Relaxed structures from a DFT study of interstitial S at the 1/2⟨110⟩ 60° dislocation in Rh (Fm-3m)

They can include metastable forms and reference structures, such as a clean host or a free molecule. Learned potentials proposed many of the starting structures, and made any amorphous part.

The defect in the dipole's cell (Rh630S), relaxed in PBEsol with the first 408 atoms held:
631
Lattice="40.6923 0 -0.6684 1.2043 26.2167 0.6924 0 0 8.0214" pbc="T T T"
Rh 39.639 9.877 -0.299
Rh 38.204 7.618 -0.202
Rh 35.098 9.699 -0.171
Rh 36.579 11.949 -0.233
Rh 33.527 14.043 -0.163
Rh 33.828 0.95 -0.06
Rh 30.61 3.037 -0.112
Rh 35.337 3.162 -0.056
Rh 27.461 5.187 -0.125
Rh 32.133 5.243 -0.098
Rh 36.815 5.379 -0.078
Rh 24.398 7.395 -0.107
Rh 29.011 7.377 -0.102
Rh 19.806 7.525 -0.113
Rh 33.62 7.463 -0.122
Rh 25.966 9.565 -0.075
Rh 30.534 9.587 -0.102
Rh 21.406 9.667 -0.066
Rh 32.038 11.811 -0.119
Rh 38.6 1.124 0.007
Rh 40.088 3.338 0.003
Rh 2.021 7.829 0.24
Rh 0.868 5.543 0.703
Rh 35.343 20.712 0.672
Rh 36.815 22.917 0.705
Rh 38.303 25.131 0.701
Rh 2.701 1.299 0.774
Rh 40.088 20.876 0.786
Rh 41.566 23.092 0.764
Rh 7.524 1.367 0.937
Rh 4.237 3.482 0.891
Rh 40.325 14.306 0.942
Rh 38.699 18.637 0.91
Rh 12.33 1.321 1.006
Rh 9.119 3.534 1.036
Rh 40.47 7.722 1.049
Rh 38.845 12.043 1.031
Rh 37.264 16.377 1.008
Rh 13.991 3.427 1.091
Rh 5.761 5.64 1.101
Rh 37.373 9.78 1.11
Rh 35.793 14.118 1.095
Rh 29.797 5.202 1.227
Rh 34.471 5.305 1.249
Rh 15.682 5.508 1.171
Rh 10.679 5.668 1.161
Rh 22.096 7.448 1.227
Rh 26.704 7.371 1.234
Rh 31.317 7.41 1.23
Rh 35.918 7.533 1.186
Rh 17.535 7.624 1.223
Rh 13.092 7.872 1.235
Rh 32.817 9.634 1.207
Rh 34.31 11.87 1.167
Rh 36.211 1.033 1.312
Rh 32.972 3.09 1.255
Rh 37.709 3.246 1.306
Rh 39.172 5.462 1.281
Rh 8.712 7.89 1.279
Rh 23.683 9.601 1.267
Rh 28.251 9.561 1.252
Rh 19.139 9.757 1.275
Rh 14.644 9.988 1.295
Rh 10.167 10.113 1.344
Rh 29.769 11.771 1.255
Rh 16.198 12.118 1.341
Rh 4.257 7.856 1.431
Rh 5.706 10.07 1.444
Rh 7.198 12.293 1.428
Rh 11.697 12.292 1.371
Rh 13.247 14.443 1.402
Rh 8.709 14.504 1.432
Rh 2.382 25.305 1.436
Rh 2.685 12.212 1.54
Rh 4.172 14.444 1.496
Rh 1.112 16.556 1.548
Rh 5.676 16.668 1.478
Rh 10.244 16.691 1.451
Rh 2.59 18.792 1.498
Rh 7.199 18.879 1.478
Rh 11.812 18.861 1.483
Rh 4.077 21.012 1.474
Rh 8.749 21.069 1.501
Rh 5.6 23.218 1.488
Rh 7.151 25.407 1.544
Rh 1.209 9.975 1.613
Rh 10.326 23.24 1.551
Rh 11.919 25.398 1.622
Rh 35.906 25.035 1.999
Rh 0.304 1.219 2.051
Rh 1.797 3.434 2.077
Rh 37.731 20.793 2.1
Rh 39.194 23.009 2.075
Rh 40.692 25.222 2.07
Rh 5.11 1.342 2.204
Rh 40.986 18.722 2.196
Rh 9.931 1.367 2.315
Rh 6.673 3.512 2.323
Rh 3.327 5.594 2.303
Rh 41.111 12.137 2.288
Rh 39.531 16.474 2.272
Rh 36.434 18.532 2.334
Rh 11.568 3.517 2.406
Rh 39.639 9.877 2.374
Rh 36.579 11.949 2.441
Rh 38.059 14.212 2.351
Rh 35.003 16.28 2.438
Rh 27.461 5.187 2.549
Rh 18.073 5.403 2.511
Rh 13.223 5.612 2.504
Rh 8.193 5.663 2.482
Rh 38.204 7.618 2.472
Rh 35.098 9.699 2.502
Rh 33.527 14.043 2.511
Rh 33.828 0.95 2.613
Rh 30.61 3.037 2.562
Rh 35.337 3.162 2.617
Rh 32.133 5.243 2.576
Rh 36.815 5.379 2.596
Rh 24.398 7.395 2.567
Rh 29.011 7.377 2.572
Rh 19.806 7.525 2.561
Rh 33.62 7.463 2.552
Rh 15.296 7.746 2.563
Rh 10.905 7.923 2.589
Rh 25.966 9.565 2.599
Rh 30.534 9.587 2.572
Rh 21.406 9.667 2.608
Rh 16.886 9.868 2.619
Rh 32.038 11.811 2.554
Rh 38.6 1.124 2.681
Rh 40.088 3.338 2.677
Rh 6.492 7.859 2.666
Rh 7.936 10.096 2.723
Rh 12.404 10.082 2.652
Rh 18.446 12.002 2.666
Rh 13.949 12.223 2.691
Rh 9.446 12.31 2.731
Rh 15.511 14.36 2.73
Rh 4.946 12.263 2.812
Rh 6.442 14.485 2.795
Rh 10.978 14.492 2.751
Rh 3.393 16.621 2.843
Rh 7.96 16.694 2.798
Rh 12.528 16.655 2.783
Rh 4.893 18.845 2.82
Rh 9.506 18.885 2.816
Rh 1.739 20.95 2.801
Rh 6.413 21.054 2.822
Rh 3.238 23.165 2.794
Rh 4.764 25.371 2.82
Rh 2.021 7.829 2.913
Rh 3.464 10.04 2.855
Rh 1.901 14.385 2.884
Rh 11.086 21.055 2.852
Rh 7.963 23.243 2.859
Rh 12.687 23.206 2.908
Rh 9.538 25.418 2.928
Rh 35.343 20.712 3.346
Rh 2.701 1.299 3.447
Rh 0.868 5.543 3.376
Rh 36.815 22.917 3.379
Rh 41.566 23.092 3.438
Rh 38.303 25.131 3.375
Rh 40.088 20.876 3.459
Rh 7.524 1.367 3.611
Rh 4.237 3.482 3.565
Rh 40.325 14.306 3.616
Rh 38.699 18.637 3.584
Rh 12.33 1.321 3.679
Rh 9.119 3.534 3.71
Rh 40.47 7.722 3.722
Rh 38.845 12.043 3.705
Rh 37.264 16.377 3.682
Rh 13.991 3.427 3.765
Rh 15.682 5.508 3.845
Rh 5.761 5.64 3.775
Rh 10.679 5.668 3.835
Rh 37.373 9.78 3.784
Rh 34.31 11.87 3.84
Rh 35.793 14.118 3.769
Rh 32.972 3.09 3.929
Rh 29.797 5.202 3.901
Rh 34.471 5.305 3.923
Rh 22.096 7.448 3.901
Rh 26.704 7.371 3.908
Rh 31.317 7.41 3.904
Rh 35.918 7.533 3.86
Rh 17.535 7.624 3.897
Rh 13.092 7.872 3.909
Rh 23.683 9.601 3.941
Rh 28.251 9.561 3.926
Rh 32.817 9.634 3.881
Rh 19.139 9.757 3.949
Rh 29.769 11.771 3.929
Rh 36.211 1.033 3.985
Rh 37.709 3.246 3.98
Rh 39.172 5.462 3.955
Rh 8.712 7.89 3.953
Rh 14.644 9.988 3.969
Rh 10.167 10.113 4.018
Rh 16.198 12.118 4.015
Rh 11.697 12.292 4.044
Rh 4.257 7.856 4.105
Rh 5.706 10.07 4.117
Rh 7.198 12.293 4.102
Rh 13.247 14.443 4.076
Rh 8.709 14.504 4.106
Rh 10.244 16.691 4.125
Rh 4.077 21.012 4.148
Rh 2.382 25.305 4.11
Rh 2.685 12.212 4.213
Rh 4.172 14.444 4.17
Rh 1.112 16.556 4.222
Rh 5.676 16.668 4.152
Rh 2.59 18.792 4.172
Rh 7.199 18.879 4.152
Rh 11.812 18.861 4.156
Rh 8.749 21.069 4.175
Rh 5.6 23.218 4.161
Rh 10.326 23.24 4.225
Rh 7.151 25.407 4.217
Rh 1.209 9.975 4.286
Rh 11.919 25.398 4.295
Rh 0.304 1.219 4.725
Rh 39.194 23.009 4.749
Rh 35.906 25.035 4.672
Rh 40.692 25.222 4.744
Rh 1.797 3.434 4.751
Rh 37.731 20.793 4.774
Rh 5.11 1.342 4.877
Rh 39.531 16.474 4.946
Rh 40.986 18.722 4.87
Rh 9.931 1.367 4.989
Rh 6.672 3.512 4.996
Rh 3.327 5.594 4.977
Rh 39.639 9.877 5.048
Rh 41.111 12.137 4.962
Rh 38.059 14.212 5.025
Rh 36.434 18.532 5.008
Rh 11.568 3.517 5.079
Rh 38.204 7.618 5.146
Rh 36.579 11.949 5.114
Rh 35.003 16.28 5.112
Rh 30.61 3.037 5.236
Rh 27.461 5.187 5.223
Rh 32.133 5.243 5.25
Rh 18.073 5.403 5.184
Rh 13.223 5.612 5.177
Rh 8.193 5.663 5.156
Rh 24.398 7.395 5.241
Rh 29.011 7.377 5.246
Rh 19.806 7.525 5.234
Rh 33.62 7.463 5.226
Rh 15.296 7.746 5.237
Rh 30.534 9.587 5.246
Rh 35.098 9.699 5.176
Rh 32.038 11.811 5.228
Rh 33.527 14.043 5.185
Rh 33.828 0.95 5.287
Rh 35.337 3.162 5.291
Rh 40.088 3.338 5.35
Rh 36.815 5.379 5.27
Rh 6.492 7.859 5.34
Rh 10.905 7.923 5.263
Rh 25.966 9.565 5.272
Rh 21.406 9.667 5.282
Rh 16.886 9.868 5.293
Rh 12.404 10.082 5.325
Rh 18.446 12.002 5.34
Rh 38.6 1.124 5.354
Rh 7.936 10.096 5.397
Rh 13.949 12.223 5.365
Rh 9.446 12.31 5.404
Rh 15.511 14.36 5.403
Rh 10.978 14.492 5.425
Rh 3.464 10.04 5.529
Rh 4.946 12.263 5.486
Rh 6.442 14.485 5.469
Rh 3.393 16.621 5.517
Rh 7.96 16.694 5.472
Rh 12.528 16.655 5.456
Rh 4.893 18.845 5.494
Rh 9.506 18.885 5.49
Rh 1.739 20.95 5.475
Rh 6.413 21.054 5.496
Rh 11.086 21.055 5.526
Rh 3.238 23.165 5.468
Rh 7.963 23.243 5.533
Rh 4.764 25.371 5.494
Rh 2.021 7.829 5.587
Rh 1.901 14.385 5.557
Rh 12.687 23.206 5.582
Rh 9.538 25.418 5.602
Rh 0.868 5.543 6.05
Rh 35.343 20.712 6.02
Rh 38.303 25.131 6.049
Rh 2.701 1.299 6.121
Rh 40.088 20.876 6.133
Rh 36.815 22.917 6.052
Rh 41.566 23.092 6.112
Rh 4.237 3.482 6.239
Rh 7.524 1.367 6.284
Rh 40.325 14.306 6.29
Rh 38.699 18.637 6.258
Rh 12.33 1.321 6.353
Rh 13.991 3.427 6.438
Rh 9.119 3.534 6.383
Rh 5.761 5.64 6.449
Rh 40.47 7.722 6.396
Rh 38.845 12.043 6.378
Rh 35.793 14.118 6.442
Rh 37.264 16.377 6.356
Rh 15.682 5.508 6.518
Rh 10.679 5.668 6.509
Rh 35.918 7.533 6.533
Rh 37.373 9.78 6.457
Rh 34.31 11.87 6.514
Rh 32.972 3.09 6.603
Rh 29.797 5.202 6.575
Rh 34.471 5.305 6.596
Rh 39.172 5.462 6.629
Rh 22.096 7.448 6.574
Rh 26.704 7.371 6.581
Rh 31.317 7.41 6.577
Rh 17.535 7.624 6.571
Rh 8.712 7.89 6.627
Rh 13.092 7.872 6.583
Rh 23.683 9.601 6.614
Rh 28.251 9.561 6.599
Rh 32.817 9.634 6.554
Rh 19.139 9.757 6.622
Rh 14.644 9.988 6.643
Rh 29.769 11.771 6.602
Rh 36.211 1.033 6.659
Rh 37.709 3.246 6.654
Rh 10.167 10.113 6.691
Rh 16.198 12.118 6.689
Rh 11.697 12.292 6.718
Rh 4.257 7.856 6.778
Rh 5.706 10.071 6.791
Rh 7.198 12.293 6.775
Rh 4.172 14.444 6.843
Rh 13.247 14.443 6.75
Rh 8.709 14.504 6.78
Rh 5.676 16.668 6.826
Rh 10.244 16.691 6.799
Rh 2.59 18.792 6.846
Rh 7.199 18.879 6.826
Rh 11.812 18.861 6.83
Rh 4.077 21.012 6.821
Rh 8.749 21.069 6.848
Rh 5.6 23.218 6.835
Rh 2.382 25.305 6.784
Rh 2.685 12.212 6.887
Rh 1.112 16.556 6.895
Rh 10.326 23.24 6.898
Rh 7.151 25.407 6.891
Rh 1.209 9.975 6.96
Rh 11.919 25.398 6.969
Rh 35.906 25.035 7.346
Rh 0.304 1.219 7.398
Rh 1.797 3.434 7.424
Rh 37.731 20.793 7.447
Rh 39.194 23.009 7.422
Rh 40.692 25.222 7.417
Rh 40.986 18.722 7.544
Rh 5.11 1.342 7.551
Rh 41.111 12.137 7.635
Rh 39.531 16.474 7.62
Rh 9.931 1.367 7.662
Rh 6.672 3.512 7.67
Rh 3.327 5.594 7.651
Rh 38.059 14.212 7.698
Rh 36.434 18.532 7.681
Rh 11.568 3.517 7.753
Rh 8.193 5.663 7.829
Rh 35.003 16.28 7.785
Rh 18.073 5.403 7.858
Rh 13.223 5.612 7.851
Rh 15.296 7.746 7.911
Rh 10.905 7.924 7.936
Rh 6.492 7.859 8.014
Rh 16.886 9.868 7.967
Rh 12.404 10.082 7.999
Rh 18.446 12.002 8.014
Rh 13.949 12.223 8.038
Rh 7.936 10.096 8.07
Rh 9.446 12.31 8.078
Rh 15.511 14.36 8.078
Rh 6.442 14.485 8.143
Rh 10.978 14.492 8.1
Rh 7.96 16.694 8.146
Rh 12.528 16.655 8.131
Rh 1.739 20.95 8.149
Rh 3.238 23.165 8.142
Rh 3.464 10.04 8.202
Rh 4.946 12.263 8.16
Rh 1.901 14.385 8.232
Rh 3.393 16.621 8.191
Rh 4.893 18.845 8.168
Rh 9.506 18.885 8.164
Rh 6.413 21.054 8.171
Rh 11.086 21.055 8.2
Rh 7.963 23.243 8.207
Rh 4.764 25.371 8.168
Rh 12.687 23.206 8.256
Rh 9.538 25.418 8.276
Rh 19.517 1.014 -0.28
Rh 24.299 0.852 -0.23
Rh 29.072 0.858 -0.156
Rh 25.887 3.015 -0.168
Rh 21.157 3.116 -0.208
Rh 22.784 5.242 -0.147
Rh 27.503 11.749 -0.057
Rh 29.014 13.958 -0.053
Rh 22.964 11.808 -0.027
Rh 24.515 13.949 0.003
Rh 26.045 16.132 0.026
Rh 23.122 18.326 0.141
Rh 27.502 18.376 0.087
Rh 25.671 20.554 0.225
Rh 20.355 20.754 0.237
Rh 30.515 20.616 0.306
Rh 22.171 22.836 0.318
Rh 27.176 22.725 0.37
Rh 23.873 24.936 0.387
Rh 32.021 22.781 0.51
Rh 28.725 24.902 0.466
Rh 33.527 24.964 0.607
Rh 17.124 1.125 1.043
Rh 26.678 0.836 1.135
Rh 21.913 0.915 1.077
Rh 23.524 3.046 1.148
Rh 18.779 3.21 1.116
Rh 34.194 18.424 1.128
Rh 31.456 0.892 1.233
Rh 28.247 3.014 1.195
Rh 25.124 5.201 1.2
Rh 20.436 5.314 1.18
Rh 31.267 13.987 1.235
Rh 32.749 16.209 1.19
Rh 25.235 11.757 1.297
Rh 20.699 11.892 1.32
Rh 26.764 13.944 1.317
Rh 28.273 16.158 1.319
Rh 22.259 14.022 1.358
Rh 17.762 14.252 1.383
Rh 23.809 16.142 1.397
Rh 19.317 16.384 1.429
Rh 14.8 16.586 1.442
Rh 29.728 18.384 1.367
Rh 25.301 18.314 1.454
Rh 20.906 18.517 1.484
Rh 16.385 18.727 1.49
Rh 18.046 20.852 1.548
Rh 13.407 21.012 1.528
Rh 22.901 20.618 1.551
Rh 28.11 20.591 1.581
Rh 24.622 22.67 1.645
Rh 19.774 22.957 1.613
Rh 15.037 23.146 1.588
Rh 21.462 25.04 1.691
Rh 16.676 25.255 1.66
Rh 32.931 20.661 1.786
Rh 29.608 22.757 1.751
Rh 26.292 24.871 1.761
Rh 31.133 24.924 1.862
Rh 34.435 22.829 1.975
Rh 24.296 0.851 2.438
Rh 19.516 1.015 2.396
Rh 14.728 1.232 2.364
Rh 16.39 3.317 2.442
Rh 29.074 0.859 2.516
Rh 25.886 3.016 2.505
Rh 21.156 3.115 2.467
Rh 22.784 5.242 2.526
Rh 27.502 11.749 2.616
Rh 22.964 11.807 2.647
Rh 29.014 13.958 2.617
Rh 30.507 16.175 2.599
Rh 31.962 18.384 2.599
Rh 24.514 13.948 2.679
Rh 20.009 14.136 2.708
Rh 26.045 16.132 2.702
Rh 21.558 16.253 2.751
Rh 17.065 16.495 2.774
Rh 23.118 18.333 2.797
Rh 27.503 18.369 2.762
Rh 18.654 18.624 2.822
Rh 14.103 18.806 2.824
Rh 25.671 20.557 2.856
Rh 20.377 20.749 2.869
Rh 15.731 20.943 2.874
Rh 22.172 22.833 2.937
Rh 17.4 23.06 2.939
Rh 30.529 20.611 2.969
Rh 27.22 22.717 3.036
Rh 19.063 25.151 3.012
Rh 14.295 25.342 2.98
Rh 23.859 24.939 3.054
Rh 28.734 24.904 3.132
Rh 32.024 22.782 3.181
Rh 33.529 24.965 3.28
Rh 21.909 0.915 3.75
Rh 17.123 1.124 3.718
Rh 26.691 0.85 3.805
Rh 23.524 3.046 3.821
Rh 18.78 3.208 3.791
Rh 34.192 18.425 3.803
Rh 31.459 0.894 3.907
Rh 28.252 3.02 3.869
Rh 25.124 5.2 3.873
Rh 20.436 5.313 3.854
Rh 31.266 13.988 3.909
Rh 32.749 16.209 3.864
Rh 25.235 11.757 3.972
Rh 20.699 11.894 3.993
Rh 26.765 13.94 3.991
Rh 22.259 14.023 4.031
Rh 28.274 16.148 3.992
Rh 29.737 18.374 4.035
Rh 17.761 14.248 4.056
Rh 23.807 16.153 4.067
Rh 19.315 16.381 4.101
Rh 14.801 16.586 4.116
Rh 25.298 18.335 4.128
Rh 22.695 20.516 4.114
Rh 20.894 18.505 4.158
Rh 16.387 18.728 4.163
Rh 28.176 20.581 4.238
Rh 18.063 20.852 4.213
Rh 13.409 21.012 4.202
Rh 24.827 22.823 4.203
Rh 19.776 22.949 4.281
Rh 15.038 23.145 4.262
Rh 16.676 25.255 4.334
Rh 29.624 22.761 4.423
Rh 26.355 24.915 4.445
Rh 21.467 25.033 4.36
Rh 32.921 20.66 4.459
Rh 31.14 24.929 4.536
Rh 34.43 22.828 4.649
Rh 14.728 1.232 5.038
Rh 24.301 0.86 5.114
Rh 19.516 1.013 5.069
Rh 21.158 3.112 5.141
Rh 16.39 3.317 5.116
Rh 29.08 0.865 5.191
Rh 25.889 3.018 5.179
Rh 22.784 5.242 5.2
Rh 27.503 11.748 5.291
Rh 22.964 11.808 5.32
Rh 29.014 13.958 5.293
Rh 30.506 16.175 5.275
Rh 31.963 18.384 5.275
Rh 24.513 13.954 5.351
Rh 20.009 14.136 5.382
Rh 26.044 16.134 5.372
Rh 21.555 16.246 5.426
Rh 17.064 16.493 5.448
Rh 27.527 18.342 5.427
Rh 23.109 18.329 5.485
Rh 18.65 18.62 5.499
Rh 14.104 18.806 5.497
Rh 25.915 20.489 5.548
Rh 15.74 20.943 5.548
Rh 20.346 20.727 5.555
S 23.965 21.44 5.618
Rh 22.118 22.853 5.638
Rh 17.398 23.06 5.612
Rh 30.519 20.611 5.65
Rh 27.265 22.76 5.721
Rh 23.887 24.958 5.73
Rh 19.063 25.149 5.685
Rh 14.294 25.342 5.654
Rh 28.754 24.921 5.81
Rh 32.015 22.783 5.857
Rh 33.526 24.964 5.955
Rh 21.909 0.915 6.427
Rh 17.124 1.124 6.39
Rh 26.69 0.849 6.486
Rh 23.525 3.045 6.496
Rh 28.252 3.02 6.544
Rh 18.78 3.208 6.464
Rh 25.123 5.2 6.548
Rh 20.436 5.314 6.527
Rh 32.749 16.209 6.538
Rh 34.192 18.425 6.477
Rh 31.458 0.893 6.582
Rh 25.235 11.758 6.644
Rh 31.266 13.988 6.583
Rh 20.699 11.893 6.667
Rh 26.765 13.941 6.664
Rh 22.259 14.021 6.706
Rh 17.76 14.247 6.731
Rh 23.807 16.149 6.744
Rh 28.273 16.148 6.67
Rh 29.734 18.379 6.718
Rh 19.314 16.379 6.778
Rh 14.801 16.586 6.79
Rh 25.301 18.326 6.801
Rh 20.887 18.497 6.834
Rh 16.385 18.727 6.837
Rh 28.159 20.594 6.945
Rh 18.061 20.853 6.895
Rh 13.41 21.012 6.875
Rh 15.038 23.146 6.936
Rh 22.633 20.511 7.01
Rh 19.775 22.951 6.963
Rh 21.469 25.032 7.043
Rh 16.676 25.255 7.008
Rh 32.918 20.661 7.132
Rh 24.789 22.819 7.112
Rh 29.616 22.764 7.109
Rh 26.347 24.913 7.101
Rh 31.135 24.928 7.212
Rh 34.432 22.828 7.322
Rh 14.728 1.232 7.711
Rh 16.39 3.317 7.79
Rh 30.507 16.176 7.949
Rh 31.961 18.386 7.951
Rh 20.009 14.134 8.056
Rh 21.558 16.249 8.101
Rh 17.064 16.495 8.122
Rh 18.651 18.625 8.178
Rh 14.103 18.806 8.172
Rh 15.733 20.944 8.222
Rh 17.401 23.061 8.285
Rh 14.295 25.343 8.328
Rh 19.064 25.152 8.36

The defect in the perfect supercell (Rh243S), relaxed in PBEsol with the first 33 atoms held:
244
Lattice="20.8401 0 1.3369 11.5778 19.6482 1.3369 0 0 8.0214" pbc="T T T"
Rh 5.403 4.366 1.337
Rh 6.947 6.549 1.337
Rh 14.665 10.916 1.337
Rh 4.631 6.549 2.674
Rh 23.156 6.549 2.674
Rh 10.806 8.733 2.674
Rh 20.068 8.733 2.674
Rh 16.981 10.916 2.674
Rh 5.403 4.366 4.011
Rh 6.947 6.549 4.011
Rh 22.384 8.733 4.011
Rh 14.665 10.916 4.011
Rh 19.296 10.916 4.011
Rh 16.209 13.099 4.011
Rh 4.631 6.549 5.348
Rh 23.156 6.549 5.348
Rh 10.806 8.733 5.348
Rh 20.068 8.733 5.348
Rh 16.981 10.916 5.348
Rh 5.403 4.366 6.685
Rh 6.947 6.549 6.685
Rh 22.384 8.733 6.685
Rh 14.665 10.916 6.685
Rh 19.296 10.916 6.685
Rh 16.209 13.099 6.685
Rh 4.631 6.549 8.021
Rh 23.156 6.549 8.021
Rh 10.806 8.733 8.021
Rh 20.068 8.733 8.021
Rh 16.981 10.916 8.021
Rh 22.384 8.733 9.358
Rh 19.296 10.916 9.358
Rh 16.209 13.099 9.358
Rh 16.313 0.147 1.193
Rh 2.328 0.001 1.337
Rh 6.939 0.001 1.337
Rh 11.526 -0.002 1.315
Rh 3.863 2.186 1.337
Rh 8.483 2.187 1.338
Rh 13.107 2.233 1.315
Rh 17.79 2.238 1.343
Rh 10.029 4.371 1.339
Rh 14.661 4.398 1.335
Rh 11.574 6.559 1.337
Rh 16.209 6.563 1.337
Rh 8.492 8.725 1.338
Rh 13.12 8.74 1.338
Rh 10.038 10.907 1.337
Rh 11.584 13.094 1.337
Rh 13.128 15.278 1.337
Rh 26.143 17.317 2.529
Rh 29.347 15.23 2.648
Rh 30.927 17.467 2.649
Rh 0.029 0.006 2.677
Rh 4.635 0.001 2.673
Rh 9.241 0.003 2.674
Rh 18.587 0.022 2.673
Rh 13.7 0.139 2.678
Rh 1.555 2.188 2.674
Rh 6.173 2.185 2.674
Rh 10.796 2.191 2.675
Rh 20.092 2.2 2.674
Rh 15.437 2.252 2.674
Rh 3.091 4.368 2.675
Rh 7.716 4.369 2.675
Rh 12.34 4.388 2.675
Rh 16.989 4.396 2.674
Rh 21.621 4.374 2.674
Rh 9.26 6.549 2.674
Rh 13.89 6.565 2.674
Rh 18.529 6.561 2.674
Rh 6.175 8.726 2.674
Rh 15.437 8.739 2.674
Rh 24.699 8.728 2.674
Rh 7.722 10.901 2.674
Rh 12.352 10.916 2.674
Rh 21.607 10.909 2.673
Rh 26.244 10.902 2.674
Rh 9.272 13.077 2.673
Rh 13.897 13.097 2.673
Rh 18.521 13.097 2.673
Rh 23.143 13.081 2.671
Rh 27.791 13.068 2.671
Rh 24.662 15.228 2.679
Rh 10.817 15.275 2.673
Rh 15.44 15.28 2.674
Rh 20.058 15.278 2.674
Rh 12.372 17.463 2.673
Rh 16.978 17.464 2.675
Rh 21.584 17.459 2.671
Rh 2.332 0.001 4.011
Rh 6.939 0.002 4.011
Rh 11.526 -0.001 4.036
Rh 3.865 2.185 4.011
Rh 8.485 2.188 4.011
Rh 13.106 2.235 4.037
Rh 17.791 2.237 4.005
Rh 10.029 4.371 4.011
Rh 14.661 4.398 4.014
Rh 19.31 4.385 4.014
Rh 11.574 6.559 4.011
Rh 16.209 6.563 4.011
Rh 20.845 6.557 4.011
Rh 8.492 8.725 4.01
Rh 13.12 8.74 4.01
Rh 17.753 8.737 4.011
Rh 10.038 10.907 4.011
Rh 23.924 10.904 4.011
Rh 11.584 13.095 4.009
Rh 20.831 13.091 4.011
Rh 25.463 13.069 4.011
Rh 27.016 15.213 4.01
Rh 13.129 15.278 4.01
Rh 17.749 15.28 4.011
Rh 22.361 15.265 4.011
Rh 28.753 17.327 4.007
Rh 23.866 17.444 4.011
Rh 14.674 17.464 4.011
Rh 19.285 17.464 4.011
S 27.015 18.557 4.01
Rh 16.31 0.148 4.155
Rh 0.029 0.006 5.347
Rh 4.634 0.001 5.347
Rh 1.556 2.187 5.348
Rh 6.174 2.185 5.347
Rh 3.091 4.368 5.348
Rh 7.716 4.368 5.348
Rh 21.619 4.372 5.348
Rh 9.261 6.55 5.348
Rh 13.888 6.568 5.347
Rh 18.528 6.559 5.348
Rh 6.176 8.725 5.348
Rh 15.436 8.74 5.347
Rh 24.699 8.727 5.348
Rh 7.724 10.897 5.348
Rh 12.352 10.916 5.347
Rh 21.607 10.908 5.348
Rh 26.244 10.902 5.348
Rh 9.273 13.077 5.349
Rh 13.896 13.097 5.347
Rh 18.521 13.097 5.348
Rh 23.143 13.08 5.35
Rh 27.792 13.067 5.35
Rh 24.663 15.228 5.341
Rh 15.439 15.281 5.347
Rh 20.057 15.277 5.348
Rh 12.373 17.462 5.349
Rh 16.98 17.464 5.346
Rh 9.24 0.004 5.351
Rh 13.862 0.024 5.373
Rh 18.582 0.002 5.357
Rh 10.79 2.195 5.353
Rh 15.421 2.241 5.36
Rh 20.087 2.197 5.351
Rh 12.339 4.39 5.351
Rh 16.987 4.39 5.351
Rh 29.346 15.233 5.37
Rh 10.823 15.271 5.35
Rh 21.584 17.459 5.351
Rh 30.927 17.467 5.37
Rh 26.14 17.319 5.492
Rh 2.332 0.001 6.684
Rh 6.934 0.001 6.685
Rh 11.551 0.007 6.686
Rh 3.865 2.184 6.685
Rh 8.481 2.187 6.685
Rh 13.106 2.209 6.686
Rh 17.762 2.197 6.685
Rh 10.028 4.374 6.685
Rh 14.661 4.397 6.685
Rh 19.303 4.375 6.685
Rh 11.572 6.563 6.685
Rh 16.208 6.564 6.684
Rh 20.842 6.553 6.685
Rh 8.493 8.725 6.685
Rh 13.119 8.741 6.684
Rh 17.752 8.737 6.685
Rh 10.04 10.902 6.684
Rh 23.925 10.907 6.685
Rh 11.584 13.091 6.684
Rh 20.833 13.093 6.684
Rh 25.466 13.076 6.687
Rh 27.032 15.225 6.695
Rh 13.132 15.278 6.684
Rh 17.747 15.281 6.684
Rh 22.365 15.269 6.688
Rh 28.589 17.443 6.706
Rh 14.678 17.464 6.684
Rh 19.281 17.464 6.685
Rh 23.871 17.463 6.697
Rh 0.029 0.006 8.018
Rh 4.633 0.001 8.023
Rh 9.239 0.004 8.02
Rh 13.864 0.022 8.001
Rh 18.582 0.003 8.009
Rh 1.555 2.188 8.022
Rh 6.174 2.184 8.022
Rh 10.79 2.195 8.019
Rh 15.421 2.241 8.011
Rh 20.088 2.196 8.018
Rh 3.092 4.368 8.021
Rh 7.716 4.368 8.023
Rh 12.339 4.389 8.02
Rh 16.987 4.39 8.019
Rh 21.619 4.372 8.022
Rh 9.261 6.549 8.022
Rh 13.889 6.568 8.021
Rh 18.527 6.559 8.021
Rh 6.176 8.725 8.022
Rh 15.436 8.74 8.022
Rh 24.7 8.728 8.021
Rh 7.724 10.897 8.022
Rh 12.351 10.916 8.021
Rh 21.61 10.913 8.021
Rh 26.245 10.902 8.022
Rh 9.274 13.075 8.018
Rh 13.896 13.097 8.021
Rh 18.521 13.098 8.021
Rh 23.15 13.09 8.021
Rh 27.792 13.068 8.021
Rh 10.822 15.271 8.017
Rh 15.438 15.28 8.022
Rh 20.056 15.279 8.022
Rh 24.691 15.268 8.021
Rh 29.347 15.257 8.02
Rh 12.373 17.461 8.019
Rh 16.979 17.465 8.022
Rh 21.584 17.459 8.022
Rh 26.246 17.469 8.021
Rh 30.902 17.459 8.02
Rh 27.785 19.645 8.022
Rh 27.032 15.225 9.346
Rh 28.591 17.442 9.334
Rh 23.871 17.464 9.349
Rh 19.31 4.386 9.356
Rh 20.845 6.557 9.358
Rh 17.753 8.738 9.358
Rh 23.925 10.907 9.358
Rh 20.833 13.093 9.358
Rh 25.465 13.076 9.355
Rh 17.748 15.281 9.358
Rh 22.366 15.269 9.355
Rh 14.674 17.464 9.358
Rh 19.281 17.464 9.359
